Relaxed structures from a DFT study of interstitial H in amorphous InGaZnO4 of low density (5.24 g/cm³)

They can include metastable forms and reference structures, such as a clean host or a free molecule. Learned potentials proposed many of the starting structures, and made any amorphous part.

A periodic cell (Ga24HIn24O96Zn24, charge +1), relaxed in HSE06:
169
Lattice="13.4297 0 0 0 13.4297 0 0 0 13.4297" pbc="T T T"
In 7.839 5.19 0.018
In 11.527 0.269 0.068
O 8.926 9.763 0.218
O 5.442 10.078 0.202
O 6.981 1.816 0.369
O 12.518 2.443 0.815
O 11.409 7.878 0.774
O 9.978 1.601 0.922
Ga 9.623 11.268 1.12
O 2 0.157 1.283
O 1.891 3.178 1.428
O 8.576 6.459 1.425
O 3.677 5.567 1.65
In 9.546 8.21 1.556
Ga 4.798 10.899 1.627
O 5.048 12.807 1.626
O 7.89 3.903 1.757
H 3.007 6.258 1.804
In 13.252 8.014 1.778
O 12.552 13.172 1.753
In 0.561 1.387 2.049
Ga 6.614 2.655 2.036
O 8.538 12.304 2.144
O 3.116 10.682 2.191
Ga 3.386 3.807 2.3
Zn 9.186 0.622 2.396
In 11.133 2.815 2.361
O 10.711 10.482 2.367
O 1.734 7.564 2.526
Zn 2.946 12.613 2.563
O 5.018 3.131 2.822
O 6.203 10.705 2.816
Zn 12.418 11.516 2.799
Zn 8.779 5.144 2.908
O 7.425 1.303 3.023
O 0.05 9.767 2.993
In 6.621 12.774 2.998
O 10.676 4.633 3.123
Zn 2.093 9.442 3.192
O 12.045 7.248 3.423
O 8.758 8.506 3.438
O 12.73 2.213 3.66
O 0.221 4.932 3.754
O 10.145 1.452 3.875
O 1.78 1.658 3.865
Zn 9.658 10.221 3.948
O 2.771 4.194 4.017
Ga 11.926 5.532 4.118
In 1.878 6.224 4.071
Ga 1.035 3.305 4.298
Ga 6.627 9.766 4.275
O 3.026 12.598 4.442
O 6.248 8.02 4.529
O 12.199 12.567 4.528
Ga 11.765 0.913 4.669
O 8.036 5.544 4.653
Ga 7.974 7.36 4.692
In 12.612 8.681 4.748
Zn 8.143 1.314 4.889
Zn 4.619 3.307 4.883
O 6.628 13.145 5.041
O 2.897 9.348 5.079
O 8.089 10.659 5.075
Ga 2.623 0.751 5.242
O 3.53 6.615 5.158
O 10.983 9.828 5.352
O 6.684 2.583 5.538
Zn 4.569 8.233 5.503
Zn 3.593 11.159 5.508
O 5.448 10.436 5.633
O 4.197 1.575 5.682
O 0.742 7.317 5.683
O 11.762 5.642 5.967
O 0.22 9.964 5.98
O 0.899 3.622 6.092
Ga 6.806 11.627 6.194
In 7.545 4.276 6.258
O 8.684 7.935 6.269
In 12.191 11.44 6.263
Ga 5.808 1.009 6.395
Ga 1.643 8.904 6.373
O 11.822 1.373 6.463
O 8.617 0.69 6.628
O 4.755 4.403 6.621
O 1.557 0.729 6.729
Ga 3.63 5.84 6.787
In 0.231 5.476 6.861
In 9.468 9.821 6.864
O 9.38 3.659 6.978
Zn 10.029 1.881 7.165
In 0.144 2.197 7.34
O 5.817 12.732 7.342
Zn 10.881 4.663 7.446
O 4.607 7.391 7.448
O 3.049 11.576 7.401
O 10.419 11.63 7.382
O 7.823 10.923 7.738
O 7.225 5.641 7.787
O 2.11 5.692 7.805
In 8.914 6.924 8.033
O 13.079 11.958 8.024
O 2.106 8.79 8.112
O 5.777 1.748 8.162
Zn 4.881 3.4 8.234
O 12.64 4.01 8.185
In 1.516 12.726 8.249
In 8.894 12.793 8.152
Ga 4.637 11.682 8.254
Ga 6.046 6.881 8.429
O 10.165 8.593 8.427
Zn 11.976 13.361 8.563
O 5.282 10.057 8.803
O 10.339 0.786 8.92
Zn 1.376 7.194 8.909
O 13.003 6.63 9.001
O 0.124 1.074 9.062
O 7.433 8 9.083
O 10.2 5.739 9.171
In 3.796 8.69 9.337
Ga 5.903 0.642 9.614
In 7.234 10.054 9.6
In 11.36 7.68 9.72
O 7.501 13.121 9.68
O 4.562 12.726 9.775
O 4.458 4.01 9.922
In 12.642 4.817 10.098
O 5.204 6.973 10.083
O 1.742 12.564 10.326
O 2.514 7.267 10.439
Zn 3.685 5.674 10.453
Zn 10.551 1.672 10.596
O 11.04 3.59 10.818
O 8.786 11.021 10.757
Zn 0.592 0.709 10.889
Zn 7.011 7.269 10.997
Ga 3.335 11.976 10.994
Ga 9.829 5.054 11.108
O 3.57 10.095 11.061
O 5.878 1.49 11.223
Ga 8.277 12.769 11.33
O 11.451 6.231 11.434
O 11.468 8.962 11.369
O 6.488 9.134 11.465
O 8.468 6.235 11.609
O 12.157 1.039 11.697
O 9.171 0.898 11.773
In 4.982 3.288 11.82
O 0.185 4.226 11.777
Zn 10.222 10.322 11.884
O 1.613 1.655 12.192
O 3.293 4.79 12.209
Ga 4.722 9.215 12.229
Zn 2.039 7.644 12.279
Zn 12.306 2.945 12.387
O 9.022 3.797 12.44
Ga 12.04 7.629 12.53
O 7.093 12.314 12.627
O 3.782 12.77 12.56
O 5.934 4.919 12.777
In 1.788 3.618 12.859
O 3.856 7.757 12.875
Zn 7.223 10.377 12.919
In 5.647 0.329 13.078
Ga 8.655 2.115 13.082
O 0.369 7.697 13.117
O 10.483 11.935 13.069
Ga 2.824 0.776 13.231
Zn 4.451 5.988 13.345
O 4.197 2.018 13.355

A periodic cell (Ga24HIn24O96Zn24, charge +1), relaxed in r2SCAN:
169
Lattice="13.4297 0 0 0 13.4297 0 0 0 13.4297" pbc="T T T"
In 11.477 0.275 0.002
In 7.803 5.229 0.038
O 4.189 2.103 0.051
Zn 4.289 6 0.094
O 8.884 9.761 0.223
O 5.395 10.231 0.185
O 7.022 1.815 0.387
O 12.519 2.414 0.746
O 11.393 7.929 0.787
O 9.979 1.588 0.953
Ga 9.61 11.254 1.119
O 2.032 0.075 1.249
O 1.854 2.996 1.429
O 8.588 6.476 1.458
H 3.113 9.411 1.485
In 9.548 8.244 1.609
O 3.537 5.301 1.691
Ga 4.792 10.982 1.674
O 12.487 13.147 1.714
O 7.941 3.911 1.779
In 13.237 8.094 1.793
O 4.989 12.866 1.754
In 0.526 1.288 2.001
Ga 6.724 2.612 2.073
Ga 3.522 3.496 2.13
O 3.171 10.192 2.064
O 8.573 12.278 2.207
In 11.172 2.829 2.323
O 10.693 10.438 2.362
Zn 9.306 0.561 2.462
O 1.701 7.763 2.563
Zn 3.215 13.261 2.673
O 5.08 2.806 2.824
Zn 12.393 11.533 2.816
Zn 8.872 5.155 2.913
O 6.167 10.728 2.868
O 10.785 4.687 3.02
O 0.002 9.856 3.029
O 7.546 1.269 3.057
In 6.68 12.773 3.068
In 2.37 5.983 3.339
O 12.065 7.291 3.424
O 8.678 8.566 3.47
Zn 1.917 9.505 3.496
O 12.818 2.228 3.634
O 0.433 4.947 3.657
O 1.869 1.48 3.8
O 10.205 1.522 3.881
O 2.934 3.932 3.921
Ga 12.11 5.533 3.991
Zn 9.68 10.241 3.978
Ga 1.156 3.243 4.208
Ga 6.659 9.753 4.31
O 3.135 12.534 4.392
O 6.217 8.007 4.538
O 12.162 12.614 4.507
O 8.046 5.533 4.631
Ga 11.81 0.972 4.68
Ga 7.959 7.346 4.705
In 12.64 8.673 4.839
Zn 8.162 1.341 4.922
Zn 4.595 3.201 4.876
O 3.375 6.577 5.036
O 8.114 10.69 5.098
O 6.638 13.163 5.096
O 2.918 9.376 5.186
Ga 2.621 0.644 5.298
Zn 4.496 8.149 5.425
O 11.003 9.838 5.389
O 6.649 2.577 5.522
Zn 3.685 11.159 5.562
O 5.503 10.449 5.675
O 4.17 1.5 5.77
O 11.854 5.546 5.829
O 0.341 10.185 5.84
O 1.008 3.563 6.013
O 0.563 7.517 6.018
Ga 6.831 11.641 6.241
In 7.506 4.283 6.25
O 8.687 7.926 6.279
In 12.202 11.502 6.262
Ga 5.828 1.02 6.453
O 11.822 1.415 6.473
Ga 1.602 9.023 6.489
O 4.745 4.39 6.573
O 1.439 0.623 6.669
O 8.59 0.773 6.674
In 0.347 5.482 6.68
Ga 3.58 5.812 6.672
In 9.468 9.835 6.888
O 9.381 3.715 6.962
Zn 10.039 1.941 7.176
In 0.167 2.23 7.322
Zn 10.938 4.687 7.328
O 4.55 7.37 7.343
O 3.089 11.651 7.408
O 10.4 11.687 7.35
O 5.875 12.762 7.421
O 7.167 5.636 7.79
O 2.129 5.696 7.797
O 7.83 10.938 7.786
O 12.691 4.068 8.107
In 8.878 6.905 8.06
O 13.041 11.926 8.1
O 5.799 1.813 8.198
Zn 4.887 3.471 8.235
O 2.067 8.908 8.228
In 8.882 12.832 8.177
Ga 4.663 11.718 8.305
In 1.492 12.707 8.281
Ga 5.97 6.899 8.372
O 10.06 8.641 8.514
Zn 11.98 13.383 8.582
O 5.27 10.071 8.832
O 10.35 0.824 8.906
Zn 1.359 7.214 8.859
O 0.154 1.087 9.046
O 12.999 6.691 9.091
O 7.364 7.981 9.076
O 10.22 5.744 9.156
In 3.766 8.727 9.405
In 7.227 10.02 9.626
Ga 5.922 0.706 9.654
In 11.33 7.705 9.739
O 7.536 13.208 9.748
O 4.605 12.759 9.831
O 4.442 4.053 9.929
In 12.62 4.848 10.048
O 5.126 6.998 10.041
Zn 3.61 5.688 10.431
O 1.764 12.598 10.364
O 2.465 7.273 10.456
Zn 10.544 1.699 10.574
O 11.021 3.594 10.786
O 8.737 11.007 10.81
Zn 0.609 0.753 10.882
Zn 6.912 7.217 10.992
Ga 3.36 12.017 11.034
Ga 9.809 5.069 11.114
O 3.556 10.136 11.116
O 5.829 1.577 11.259
O 11.451 8.967 11.406
Ga 8.311 12.777 11.386
O 11.387 6.219 11.469
O 6.445 9.096 11.514
O 12.17 1.038 11.641
O 8.407 6.229 11.583
O 9.231 0.908 11.813
O 0.141 4.257 11.764
In 4.932 3.388 11.867
Zn 10.173 10.27 11.91
O 1.651 1.721 12.148
O 3.228 4.84 12.219
Zn 12.275 2.956 12.336
Zn 2.001 7.591 12.294
Ga 4.692 9.228 12.284
O 9.028 3.828 12.472
Ga 12.011 7.604 12.55
O 3.819 12.847 12.589
O 7.112 12.358 12.693
O 5.86 5.037 12.835
In 1.706 3.685 12.919
Zn 7.203 10.397 12.907
O 3.784 7.821 13.006
O 10.414 11.935 13.041
In 5.663 0.395 13.071
Ga 8.691 2.14 13.108
O 0.343 7.657 13.133
Ga 2.815 0.847 13.226

A periodic cell (Ga24HIn24O96Zn24, charge +1), relaxed in HSE06:
169
Lattice="13.4297 0 0 0 13.4297 0 0 0 13.4297" pbc="T T T"
In 11.502 0.266 0.022
O 4.218 2.076 0.004
In 7.778 5.199 0.016
Zn 4.277 5.995 0.102
O 8.885 9.775 0.237
O 5.423 10.195 0.199
O 7.037 1.779 0.396
O 12.539 2.434 0.769
O 11.371 7.943 0.798
O 10.005 1.599 0.935
Ga 9.616 11.261 1.134
O 2.044 0.096 1.258
O 1.889 2.994 1.4
O 8.56 6.456 1.415
H 3.14 9.391 1.492
In 9.501 8.216 1.562
O 3.534 5.327 1.716
Ga 4.825 10.955 1.678
O 12.527 13.164 1.714
O 7.914 3.907 1.763
In 13.217 8.113 1.799
O 4.991 12.833 1.774
In 0.545 1.308 2.009
Ga 6.71 2.605 2.062
O 3.202 10.169 2.067
O 8.543 12.322 2.14
Ga 3.511 3.531 2.154
In 11.192 2.825 2.332
Zn 9.282 0.598 2.439
O 10.695 10.503 2.396
O 1.675 7.757 2.558
Zn 3.221 13.214 2.671
O 5.073 2.833 2.812
Zn 12.396 11.554 2.833
Zn 8.863 5.147 2.886
O 6.188 10.722 2.881
O 10.786 4.679 3.014
O 13.428 9.855 3.036
O 7.527 1.276 3.066
In 6.69 12.769 3.061
In 2.342 5.991 3.337
O 12.092 7.287 3.434
O 8.738 8.507 3.455
Zn 1.918 9.497 3.483
O 12.818 2.228 3.638
O 0.426 4.941 3.653
O 1.845 1.499 3.819
O 10.221 1.514 3.864
O 2.916 3.943 3.927
Ga 12.105 5.529 3.989
Zn 9.695 10.177 3.992
Ga 1.144 3.25 4.226
Ga 6.635 9.764 4.341
O 3.085 12.528 4.403
O 6.235 8.013 4.54
O 12.179 12.621 4.538
O 8.055 5.532 4.622
Ga 11.815 0.976 4.685
Ga 7.974 7.345 4.706
In 12.645 8.666 4.844
Zn 8.15 1.331 4.929
Zn 4.585 3.213 4.882
O 3.347 6.566 5.029
O 8.116 10.658 5.105
O 6.659 13.156 5.09
O 2.913 9.367 5.186
Ga 2.613 0.653 5.294
Zn 4.487 8.117 5.4
O 11.012 9.814 5.414
O 6.669 2.585 5.558
Zn 3.662 11.156 5.573
O 4.189 1.482 5.717
O 5.497 10.474 5.682
O 11.862 5.537 5.827
O 0.334 10.167 5.85
O 0.991 3.575 6.025
O 0.548 7.514 6.035
In 7.558 4.282 6.242
Ga 6.843 11.644 6.241
O 8.702 7.917 6.282
In 12.203 11.483 6.267
Ga 5.819 1.02 6.445
O 11.846 1.436 6.473
Ga 1.601 9.011 6.489
O 4.688 4.375 6.581
O 1.495 0.674 6.716
O 8.643 0.74 6.656
In 0.34 5.483 6.683
Ga 3.556 5.811 6.668
In 9.475 9.823 6.902
O 9.403 3.711 6.976
Zn 10.055 1.932 7.184
In 0.176 2.245 7.339
Zn 10.953 4.696 7.344
O 4.554 7.35 7.309
O 3.092 11.659 7.423
O 10.416 11.655 7.374
O 5.873 12.762 7.405
O 7.17 5.643 7.758
O 2.107 5.712 7.793
O 7.839 10.94 7.785
O 12.705 4.086 8.132
In 8.867 6.911 8.067
O 13.064 11.95 8.072
O 5.765 1.802 8.188
Zn 4.849 3.456 8.237
O 2.085 8.898 8.222
In 8.908 12.823 8.168
Ga 5.963 6.894 8.346
Ga 4.671 11.722 8.302
In 1.504 12.721 8.28
O 10.049 8.633 8.527
Zn 12 13.394 8.581
O 5.265 10.075 8.84
O 10.36 0.812 8.915
Zn 1.35 7.222 8.874
O 0.154 1.103 9.054
O 7.349 7.981 9.059
O 10.21 5.76 9.154
O 12.992 6.707 9.154
In 3.761 8.736 9.416
Ga 5.926 0.707 9.641
In 7.221 10.014 9.613
O 7.547 13.222 9.711
In 11.314 7.706 9.752
O 4.616 12.756 9.829
O 4.419 4.052 9.932
O 5.114 7.003 10.007
In 12.61 4.858 10.07
Zn 3.606 5.698 10.448
O 1.775 12.599 10.352
O 2.465 7.293 10.466
Zn 10.543 1.693 10.585
O 11.015 3.604 10.792
O 8.714 11.007 10.814
Zn 0.613 0.753 10.886
Zn 6.903 7.22 10.97
Ga 3.366 12.018 11.031
Ga 9.801 5.07 11.119
O 3.567 10.138 11.123
O 5.85 1.59 11.235
O 11.436 8.97 11.405
Ga 8.283 12.787 11.355
O 11.363 6.231 11.488
O 6.44 9.095 11.498
O 8.376 6.198 11.566
O 12.168 1.043 11.668
O 9.214 0.897 11.804
In 4.924 3.384 11.848
O 0.137 4.253 11.768
Zn 10.188 10.309 11.906
O 1.663 1.715 12.148
O 3.221 4.83 12.228
Zn 1.985 7.636 12.299
Ga 4.698 9.225 12.29
Zn 12.267 2.962 12.356
O 9.011 3.814 12.463
Ga 11.993 7.621 12.561
O 7.074 12.358 12.64
O 3.822 12.847 12.584
O 5.842 5.018 12.83
In 1.705 3.673 12.9
Zn 7.213 10.403 12.879
In 5.664 0.407 13.034
O 3.78 7.823 13
Ga 8.695 2.127 13.103
O 0.32 7.698 13.143
O 10.452 11.931 13.067
Ga 2.825 0.846 13.23

A periodic cell (Ga24HIn24O96Zn24, charge +1), relaxed in r2SCAN:
169
Lattice="13.4297 0 0 0 13.4297 0 0 0 13.4297" pbc="T T T"
In 11.482 0.289 0.038
In 7.827 5.239 0.018
Zn 4.325 5.848 0.147
O 8.943 9.715 0.228
O 5.417 10.107 0.249
O 6.884 1.871 0.303
H 3.498 8.211 0.556
O 12.441 2.371 0.753
O 11.435 7.946 0.776
O 9.901 1.586 0.943
Ga 9.613 11.249 1.114
O 2.035 0.173 1.265
O 8.583 6.479 1.449
O 1.774 3.111 1.465
In 9.616 8.214 1.638
O 5.118 12.84 1.603
O 7.918 3.904 1.742
Ga 4.792 10.949 1.692
O 12.517 13.15 1.727
O 3.616 5.32 1.783
In 13.302 8.069 1.764
In 0.517 1.366 2.025
Ga 6.682 2.615 2.053
Ga 3.468 3.498 2.166
O 3.092 10.697 2.185
O 8.548 12.261 2.187
In 11.097 2.838 2.321
O 10.704 10.452 2.362
Zn 9.279 0.535 2.463
O 1.815 7.753 2.458
Zn 2.837 12.607 2.595
O 5.05 2.819 2.808
Zn 12.413 11.524 2.806
Zn 8.828 5.154 2.91
O 6.178 10.72 2.882
O 7.516 1.278 3.016
O 10.75 4.708 3.024
O 0.05 9.839 2.988
In 6.638 12.785 3.058
Zn 2.058 9.523 3.307
In 2.376 6 3.386
O 12.095 7.296 3.389
O 8.737 8.534 3.477
O 12.713 2.274 3.627
O 0.424 4.987 3.669
O 10.134 1.501 3.904
O 1.726 1.561 3.873
O 2.929 3.953 3.968
Ga 12.09 5.549 3.995
Zn 9.669 10.254 3.966
Ga 1.117 3.302 4.246
Ga 6.62 9.783 4.353
O 3.096 12.586 4.439
O 6.214 8.028 4.547
O 12.154 12.625 4.494
O 8.009 5.54 4.626
Ga 11.781 0.982 4.67
Ga 7.955 7.358 4.698
In 12.67 8.71 4.78
Zn 8.165 1.353 4.903
Zn 4.594 3.222 4.893
O 3.408 6.557 5.077
O 2.929 9.359 5.131
O 8.109 10.693 5.092
O 6.641 13.186 5.09
Ga 2.622 0.721 5.257
Zn 4.49 8.15 5.437
O 11.014 9.844 5.359
O 6.645 2.597 5.513
Zn 3.634 11.159 5.533
O 5.484 10.497 5.709
O 4.178 1.537 5.795
O 11.828 5.571 5.834
O 0.348 10.198 5.827
O 0.973 3.625 6.045
O 0.577 7.515 5.958
In 12.21 11.508 6.244
Ga 6.844 11.676 6.239
In 7.493 4.295 6.26
O 8.655 7.94 6.28
Ga 1.611 9.02 6.434
Ga 5.839 1.051 6.463
O 11.806 1.415 6.471
O 1.49 0.687 6.692
O 8.542 0.788 6.691
O 4.746 4.388 6.677
In 0.315 5.53 6.722
Ga 3.58 5.811 6.722
In 9.487 9.831 6.865
O 9.365 3.714 6.96
Zn 10.02 1.937 7.177
In 0.159 2.243 7.316
Zn 10.93 4.669 7.319
O 10.408 11.685 7.326
O 4.557 7.394 7.383
O 3.074 11.612 7.408
O 5.884 12.789 7.439
O 2.124 5.698 7.827
O 7.191 5.653 7.799
O 7.843 10.936 7.759
In 8.912 6.909 8.042
O 12.659 4.064 8.113
O 13.046 11.957 8.075
O 5.822 1.822 8.242
O 2.067 8.901 8.18
In 8.904 12.823 8.163
Zn 4.857 3.453 8.332
Ga 4.661 11.695 8.261
In 1.5 12.729 8.251
Ga 6.013 6.933 8.369
O 10.143 8.607 8.45
Zn 11.98 13.409 8.567
O 5.299 10.067 8.824
O 10.339 0.829 8.911
Zn 1.383 7.229 8.883
O 0.136 1.111 9.049
O 13.032 6.658 9.089
O 7.413 8.009 9.077
O 10.211 5.731 9.169
In 3.776 8.741 9.343
Ga 5.957 0.608 9.615
In 7.26 10.055 9.614
In 11.361 7.679 9.733
O 7.545 13.079 9.749
O 4.589 12.733 9.793
O 4.407 3.954 10.088
In 12.647 4.806 10.063
O 5.2 6.965 10.055
O 1.746 12.602 10.34
O 2.564 7.316 10.424
Zn 3.713 5.687 10.457
Zn 10.54 1.695 10.593
O 11.035 3.58 10.823
O 8.84 10.949 10.757
Zn 0.575 0.724 10.876
Zn 6.975 7.233 10.97
Ga 3.341 12.057 11.009
Ga 9.819 5.051 11.084
O 3.57 10.177 11.092
O 5.887 1.384 11.286
O 11.492 8.931 11.4
Ga 8.399 12.69 11.375
O 11.413 6.182 11.463
O 6.437 9.095 11.505
O 12.142 1.009 11.643
O 8.453 6.253 11.603
O 0.245 4.187 11.717
O 9.185 0.888 11.791
In 5.222 3.237 11.875
Zn 10.23 10.237 11.929
O 1.546 1.658 12.211
Zn 1.92 7.075 12.237
Ga 4.697 9.315 12.236
Zn 12.392 2.912 12.335
O 2.914 5.33 12.284
O 8.895 3.784 12.366
Ga 12.031 7.561 12.547
O 3.83 12.916 12.554
O 7.206 12.206 12.669
O 5.864 5.021 12.77
In 1.882 3.638 12.866
Zn 7.236 10.267 12.974
O 10.401 11.946 13.028
In 5.762 0.173 13.099
Ga 8.63 2.113 13.08
O 0.354 7.549 13.128
O 3.776 7.866 13.117
Ga 2.831 0.884 13.236
O 3.914 2.457 13.343

A periodic cell (Ga24HIn24O96Zn24, charge +1), relaxed in HSE06:
169
Lattice="13.4297 0 0 0 13.4297 0 0 0 13.4297" pbc="T T T"
In 11.51 0.281 0.056
Zn 4.309 5.842 0.142
O 8.938 9.733 0.245
O 6.91 1.824 0.327
O 5.436 10.08 0.264
H 3.508 8.216 0.558
O 12.458 2.381 0.772
O 11.407 7.941 0.797
O 9.931 1.592 0.933
Ga 9.626 11.254 1.13
O 2.06 0.201 1.276
O 1.792 3.113 1.447
O 8.542 6.458 1.403
In 9.557 8.184 1.585
O 5.146 12.825 1.599
O 7.886 3.902 1.729
Ga 4.818 10.943 1.694
O 12.561 13.159 1.725
O 3.62 5.328 1.79
In 13.284 8.079 1.77
In 0.535 1.378 2.029
Ga 6.675 2.603 2.053
O 8.526 12.303 2.121
Ga 3.468 3.511 2.17
O 3.119 10.689 2.182
In 11.123 2.831 2.331
Zn 9.268 0.566 2.449
O 1.795 7.741 2.449
O 10.707 10.511 2.397
Zn 2.834 12.587 2.591
O 5.047 2.829 2.801
Zn 12.417 11.54 2.823
Zn 8.823 5.147 2.879
O 6.187 10.722 2.899
O 7.511 1.284 3.035
O 10.755 4.699 3.012
O 0.05 9.832 2.991
In 6.658 12.782 3.05
Zn 2.063 9.511 3.287
In 2.361 5.996 3.368
O 12.134 7.288 3.402
O 8.785 8.477 3.46
O 12.725 2.27 3.631
O 0.425 4.978 3.667
O 10.16 1.495 3.891
O 1.72 1.567 3.884
O 2.919 3.956 3.96
Ga 12.091 5.542 3.988
Zn 9.688 10.183 3.982
Ga 1.118 3.303 4.255
Ga 6.604 9.79 4.375
O 3.039 12.569 4.447
O 12.175 12.63 4.525
O 8.026 5.537 4.615
O 6.234 8.032 4.554
Ga 11.795 0.984 4.678
Ga 7.972 7.354 4.702
In 12.679 8.703 4.785
Zn 8.159 1.337 4.915
Zn 4.578 3.231 4.902
O 3.375 6.548 5.063
O 2.928 9.35 5.129
O 8.115 10.66 5.099
O 6.664 13.176 5.083
Ga 2.618 0.718 5.256
Zn 4.483 8.118 5.411
O 11.026 9.817 5.388
Zn 3.622 11.155 5.542
O 6.667 2.599 5.556
O 4.196 1.515 5.746
O 5.485 10.516 5.714
O 11.842 5.555 5.826
O 0.344 10.184 5.832
O 0.971 3.629 6.049
O 0.56 7.518 5.985
In 7.559 4.288 6.246
Ga 6.859 11.676 6.237
O 8.69 7.924 6.281
In 12.214 11.49 6.251
Ga 1.613 9.013 6.432
Ga 5.83 1.048 6.461
O 11.837 1.438 6.473
O 1.543 0.732 6.734
O 8.601 0.752 6.678
O 4.674 4.372 6.678
In 0.319 5.524 6.706
Ga 3.551 5.815 6.713
In 9.497 9.817 6.883
O 9.397 3.707 6.976
Zn 10.043 1.925 7.188
In 0.176 2.258 7.331
Zn 10.954 4.678 7.332
O 4.555 7.376 7.35
O 3.086 11.624 7.421
O 10.428 11.651 7.351
O 5.89 12.788 7.423
O 2.099 5.722 7.822
O 7.19 5.655 7.757
O 7.853 10.937 7.762
O 13.073 11.981 8.049
O 12.686 4.093 8.133
In 8.896 6.913 8.053
O 5.782 1.812 8.239
O 2.085 8.902 8.173
In 1.517 12.741 8.249
In 8.932 12.811 8.158
Zn 4.8 3.431 8.321
Ga 5.996 6.914 8.341
Ga 4.677 11.7 8.261
O 10.108 8.609 8.487
Zn 12.007 13.42 8.568
O 5.294 10.07 8.837
O 10.353 0.811 8.922
Zn 1.365 7.249 8.888
O 0.141 1.13 9.054
O 7.386 7.998 9.06
O 10.201 5.748 9.167
O 13.023 6.688 9.178
In 3.77 8.752 9.352
Ga 5.958 0.62 9.618
In 7.26 10.035 9.6
O 7.56 13.119 9.713
In 11.335 7.684 9.754
O 4.607 12.733 9.795
O 5.179 6.956 10.018
O 4.355 3.954 10.076
In 12.633 4.821 10.083
O 1.764 12.615 10.329
O 2.557 7.346 10.43
Zn 3.684 5.699 10.46
Zn 10.539 1.685 10.606
O 11.025 3.588 10.818
O 8.816 10.958 10.753
Zn 0.583 0.734 10.879
Zn 6.948 7.225 10.952
Ga 3.352 12.069 11.008
Ga 9.807 5.048 11.091
O 3.584 10.191 11.103
O 5.899 1.401 11.286
Ga 8.36 12.705 11.341
O 11.469 8.932 11.411
O 11.373 6.191 11.487
O 6.429 9.089 11.494
O 8.406 6.209 11.581
O 12.143 1.012 11.667
O 0.228 4.189 11.724
O 9.178 0.871 11.793
In 5.182 3.237 11.836
Zn 10.245 10.287 11.917
O 1.557 1.676 12.205
Zn 1.904 7.109 12.244
Ga 4.702 9.322 12.244
O 2.881 5.346 12.29
Zn 12.377 2.917 12.351
O 8.893 3.766 12.373
O 3.834 12.944 12.545
Ga 12.003 7.57 12.564
O 7.16 12.203 12.611
O 5.836 4.996 12.752
In 1.866 3.649 12.861
Zn 7.241 10.275 12.952
In 5.761 0.18 13.098
Ga 8.637 2.095 13.084
O 0.325 7.571 13.137
O 3.775 7.878 13.119
O 10.449 11.937 13.06
Ga 2.834 0.906 13.237
O 3.92 2.465 13.319
In 7.793 5.2 13.425
